Relaxed structures from a DFT study of HCO adsorbed on Ru(0001) precovered with 9.8 CO per nm²

They can include metastable forms and reference structures, such as a clean host or a free molecule. Learned potentials proposed many of the starting structures, and made any amorphous part.

A slab (C11HO11Ru64), relaxed in rev-vdW-DF2 with the first 32 atoms held:
87
Lattice="10.8425 0 0 -5.4212 9.3898 0 0 0 22.5" pbc="T T F"
Ru 0 1.565 6
Ru 2.711 1.565 6
Ru 5.421 1.565 6
Ru 8.132 1.565 6
Ru -1.355 3.912 6
Ru 1.355 3.912 6
Ru 4.066 3.912 6
Ru 6.777 3.912 6
Ru -2.711 6.26 6
Ru 0 6.26 6
Ru 2.711 6.26 6
Ru 5.421 6.26 6
Ru -4.066 8.607 6
Ru -1.355 8.607 6
Ru 1.355 8.607 6
Ru 4.066 8.607 6
Ru 1.355 0.783 8.138
Ru 4.066 0.783 8.138
Ru 6.777 0.783 8.138
Ru 9.487 0.783 8.138
Ru 0 3.13 8.138
Ru 2.711 3.13 8.138
Ru 5.421 3.13 8.138
Ru 8.132 3.13 8.138
Ru -1.355 5.477 8.138
Ru 1.355 5.477 8.138
Ru 4.066 5.477 8.138
Ru 6.777 5.477 8.138
Ru -2.711 7.825 8.138
Ru 0 7.825 8.138
Ru 2.711 7.825 8.138
Ru 5.421 7.825 8.138
Ru 0.016 1.569 10.236
Ru 8.127 1.571 10.237
Ru 1.359 3.896 10.24
Ru 4.073 3.919 10.234
Ru 6.782 3.896 10.242
Ru -2.69 6.261 10.237
Ru -0.013 6.262 10.24
Ru -4.065 8.594 10.236
Ru 1.364 8.593 10.235
Ru 4.071 8.592 10.248
Ru 2.71 1.567 10.264
Ru 5.433 1.567 10.258
Ru -1.347 3.901 10.269
Ru 2.728 6.258 10.252
Ru 5.412 6.258 10.254
Ru -1.347 8.585 10.271
Ru 4.07 0.771 12.304
Ru 9.49 0.796 12.342
Ru 1.346 0.817 12.41
Ru 6.793 0.817 12.413
Ru 0.006 3.126 12.394
Ru 2.689 3.121 12.425
Ru 5.443 3.12 12.43
Ru 8.132 3.127 12.388
Ru -1.356 5.488 12.355
Ru 1.339 5.483 12.359
Ru 4.067 5.498 12.397
Ru 6.798 5.481 12.36
Ru -2.688 7.808 12.439
Ru -0.025 7.807 12.439
Ru 2.729 7.81 12.414
Ru 5.409 7.811 12.411
C -1.335 3.878 13.823
C 4.078 3.782 13.887
C 4.052 7.104 13.934
C -4.125 8.624 13.874
C 1.456 8.65 13.877
C 1.577 2.232 13.966
C 6.524 2.206 13.975
C -1.348 8.293 14.056
O 4.067 0.175 14.284
C 9.496 0.839 14.268
C 1.308 5.519 14.277
C 6.822 5.509 14.277
O -1.359 4.004 15.003
H -1.344 7.644 14.956
O 1.484 2.272 15.136
O 6.632 2.255 15.143
O 4.062 3.899 15.062
O 4.067 7.045 15.11
O -4.117 8.611 15.057
O 1.414 8.618 15.059
O 9.496 0.86 15.414
O 1.297 5.534 15.424
O 6.827 5.522 15.425

A slab (C11HO11Ru64), relaxed in rev-vdW-DF2 with the first 32 atoms held:
87
Lattice="10.8425 0 0 -5.4212 9.3898 0 0 0 22.5" pbc="T T F"
Ru 0 1.565 6
Ru 2.711 1.565 6
Ru 5.421 1.565 6
Ru 8.132 1.565 6
Ru -1.355 3.912 6
Ru 1.355 3.912 6
Ru 4.066 3.912 6
Ru 6.777 3.912 6
Ru -2.711 6.26 6
Ru 0 6.26 6
Ru 2.711 6.26 6
Ru 5.421 6.26 6
Ru -4.066 8.607 6
Ru -1.355 8.607 6
Ru 1.355 8.607 6
Ru 4.066 8.607 6
Ru 1.355 0.783 8.138
Ru 4.066 0.783 8.138
Ru 6.777 0.783 8.138
Ru 9.487 0.783 8.138
Ru 0 3.13 8.138
Ru 2.711 3.13 8.138
Ru 5.421 3.13 8.138
Ru 8.132 3.13 8.138
Ru -1.355 5.477 8.138
Ru 1.355 5.477 8.138
Ru 4.066 5.477 8.138
Ru 6.777 5.477 8.138
Ru -2.711 7.825 8.138
Ru 0 7.825 8.138
Ru 2.711 7.825 8.138
Ru 5.421 7.825 8.138
Ru -0.001 1.562 10.243
Ru -1.344 3.918 10.25
Ru 1.355 3.914 10.246
Ru -2.693 6.252 10.227
Ru 0.009 6.251 10.245
Ru 2.713 6.25 10.223
Ru 5.423 6.254 10.248
Ru 2.724 1.545 10.251
Ru 5.422 1.57 10.258
Ru 8.148 1.551 10.255
Ru 4.092 3.921 10.255
Ru 6.768 3.917 10.255
Ru -4.048 8.608 10.252
Ru -1.36 8.615 10.26
Ru 1.387 8.593 10.26
Ru 4.058 8.611 10.257
Ru 4.072 0.784 12.348
Ru 6.777 0.788 12.317
Ru 1.386 0.771 12.434
Ru 9.491 0.782 12.364
Ru 2.75 3.115 12.362
Ru 5.421 3.145 12.35
Ru 8.125 3.118 12.363
Ru 0.007 3.159 12.419
Ru -1.326 5.467 12.408
Ru 1.345 5.465 12.415
Ru 4.087 5.472 12.416
Ru 6.761 5.467 12.413
Ru -0.002 7.837 12.362
Ru 5.423 7.835 12.352
Ru -2.702 7.852 12.414
Ru 2.711 7.889 12.499
C 0.098 1.608 13.852
C 0.034 4.642 13.947
C 5.442 4.806 13.915
C -2.706 6.211 13.866
C 2.706 6.158 13.888
C -2.831 9.337 13.927
C 2.598 8.944 14.236
C 2.824 3.062 14.28
C 8.105 3.116 14.281
C -0.082 7.792 14.276
C 5.431 7.802 14.266
O 7.205 0.509 14.365
O -0.098 1.514 15.02
O -2.709 6.236 15.049
O 2.772 0.021 15.09
O 5.438 4.619 15.079
O 0.025 4.661 15.125
O 2.708 6.146 15.075
H 3.105 8.613 15.165
O 2.847 3.036 15.428
O 8.104 3.134 15.428
O -0.118 7.754 15.423
O 5.426 7.783 15.416

A slab (C11HO11Ru64), relaxed in rev-vdW-DF2 with the first 32 atoms held:
87
Lattice="10.8425 0 0 -5.4212 9.3898 0 0 0 22.5" pbc="T T F"
Ru 0 1.565 6
Ru 2.711 1.565 6
Ru 5.421 1.565 6
Ru 8.132 1.565 6
Ru -1.355 3.912 6
Ru 1.355 3.912 6
Ru 4.066 3.912 6
Ru 6.777 3.912 6
Ru -2.711 6.26 6
Ru 0 6.26 6
Ru 2.711 6.26 6
Ru 5.421 6.26 6
Ru -4.066 8.607 6
Ru -1.355 8.607 6
Ru 1.355 8.607 6
Ru 4.066 8.607 6
Ru 1.355 0.783 8.138
Ru 4.066 0.783 8.138
Ru 6.777 0.783 8.138
Ru 9.487 0.783 8.138
Ru 0 3.13 8.138
Ru 2.711 3.13 8.138
Ru 5.421 3.13 8.138
Ru 8.132 3.13 8.138
Ru -1.355 5.477 8.138
Ru 1.355 5.477 8.138
Ru 4.066 5.477 8.138
Ru 6.777 5.477 8.138
Ru -2.711 7.825 8.138
Ru 0 7.825 8.138
Ru 2.711 7.825 8.138
Ru 5.421 7.825 8.138
Ru -1.348 3.889 10.243
Ru 1.35 3.897 10.241
Ru 4.072 3.926 10.23
Ru 6.789 3.897 10.241
Ru -2.702 6.273 10.24
Ru -0.001 6.271 10.243
Ru -4.06 8.595 10.235
Ru 1.359 8.594 10.235
Ru 0.018 1.575 10.252
Ru 2.713 1.568 10.26
Ru 5.43 1.567 10.256
Ru 8.124 1.571 10.255
Ru 2.721 6.256 10.256
Ru 5.42 6.257 10.259
Ru -1.35 8.58 10.279
Ru 4.071 8.605 10.251
Ru 4.07 0.772 12.298
Ru 0.013 3.118 12.339
Ru 8.124 3.119 12.335
Ru 1.347 0.818 12.401
Ru 6.79 0.819 12.404
Ru 9.492 0.832 12.373
Ru 2.692 3.125 12.426
Ru 5.439 3.124 12.426
Ru -1.356 5.446 12.383
Ru 1.353 5.482 12.373
Ru 4.066 5.494 12.377
Ru 6.784 5.478 12.374
Ru -2.691 7.815 12.45
Ru 2.729 7.816 12.417
Ru 5.405 7.815 12.416
Ru -0.025 7.814 12.45
C 1.534 2.284 13.933
C 6.584 2.255 13.938
C 4.073 3.67 13.901
C 4.067 7.267 13.946
C -4.141 8.636 13.873
C 1.466 8.648 13.875
C -1.351 8.323 14.059
C -1.356 4.946 14.222
O 4.07 0.206 14.281
C 9.492 0.992 14.286
C 1.477 5.532 14.282
C 6.652 5.528 14.282
H -1.355 7.683 14.964
O 6.755 2.343 15.099
O 1.366 2.358 15.096
O 4.066 3.831 15.069
O 4.069 7.151 15.117
O -4.117 8.644 15.057
O 1.416 8.645 15.057
O -1.357 4.68 15.347
O 9.492 1.067 15.431
O 1.556 5.56 15.428
O 6.571 5.554 15.428

A slab (C11HO11Ru64), relaxed in rev-vdW-DF2 with the first 32 atoms held:
87
Lattice="10.8425 0 0 -5.4212 9.3898 0 0 0 22.5" pbc="T T F"
Ru 0 1.565 6
Ru 2.711 1.565 6
Ru 5.421 1.565 6
Ru 8.132 1.565 6
Ru -1.355 3.912 6
Ru 1.355 3.912 6
Ru 4.066 3.912 6
Ru 6.777 3.912 6
Ru -2.711 6.26 6
Ru 0 6.26 6
Ru 2.711 6.26 6
Ru 5.421 6.26 6
Ru -4.066 8.607 6
Ru -1.355 8.607 6
Ru 1.355 8.607 6
Ru 4.066 8.607 6
Ru 1.355 0.783 8.138
Ru 4.066 0.783 8.138
Ru 6.777 0.783 8.138
Ru 9.487 0.783 8.138
Ru 0 3.13 8.138
Ru 2.711 3.13 8.138
Ru 5.421 3.13 8.138
Ru 8.132 3.13 8.138
Ru -1.355 5.477 8.138
Ru 1.355 5.477 8.138
Ru 4.066 5.477 8.138
Ru 6.777 5.477 8.138
Ru -2.711 7.825 8.138
Ru 0 7.825 8.138
Ru 2.711 7.825 8.138
Ru 5.421 7.825 8.138
Ru 0.017 1.571 10.234
Ru 2.698 1.568 10.24
Ru 5.439 1.568 10.248
Ru -1.36 3.905 10.227
Ru 4.08 3.89 10.216
Ru -2.697 6.262 10.236
Ru -1.356 8.587 10.237
Ru 8.125 1.573 10.256
Ru 1.367 3.9 10.258
Ru 6.781 3.9 10.258
Ru -0.007 6.261 10.263
Ru 2.724 6.26 10.259
Ru 5.413 6.259 10.252
Ru -4.057 8.607 10.282
Ru 1.366 8.609 10.254
Ru 4.08 8.594 10.25
Ru 4.066 0.781 12.34
Ru 9.492 0.792 12.349
Ru 1.356 5.479 12.278
Ru 1.361 0.797 12.396
Ru 6.781 0.792 12.402
Ru 0.029 3.129 12.431
Ru 2.681 3.118 12.419
Ru 5.438 3.115 12.42
Ru 8.105 3.117 12.41
Ru -1.355 5.509 12.423
Ru 4.033 5.499 12.416
Ru 6.78 5.49 12.358
Ru -2.707 7.822 12.399
Ru -0.029 7.801 12.442
Ru 2.711 7.815 12.389
Ru 5.389 7.811 12.39
C 6.755 2.463 13.943
C 4.08 3.889 13.871
C -1.252 3.957 13.886
C 1.303 8.55 13.857
C -3.789 8.765 13.894
C 1.341 2.635 13.979
C -1.118 6.929 13.984
C 3.705 6.595 14.105
C 4.136 0.821 14.262
C 9.505 0.844 14.268
C 6.806 5.543 14.275
O 4.582 7.495 14.339
H 3.091 6.28 14.972
O 1.436 8.572 15.035
O 6.788 2.396 15.117
O 1.369 2.536 15.149
O -1.334 3.944 15.065
O 4.07 3.898 15.057
O -3.892 8.727 15.066
O -1.209 6.963 15.156
O 4.176 0.838 15.408
O 9.512 0.886 15.414
O 6.815 5.567 15.422
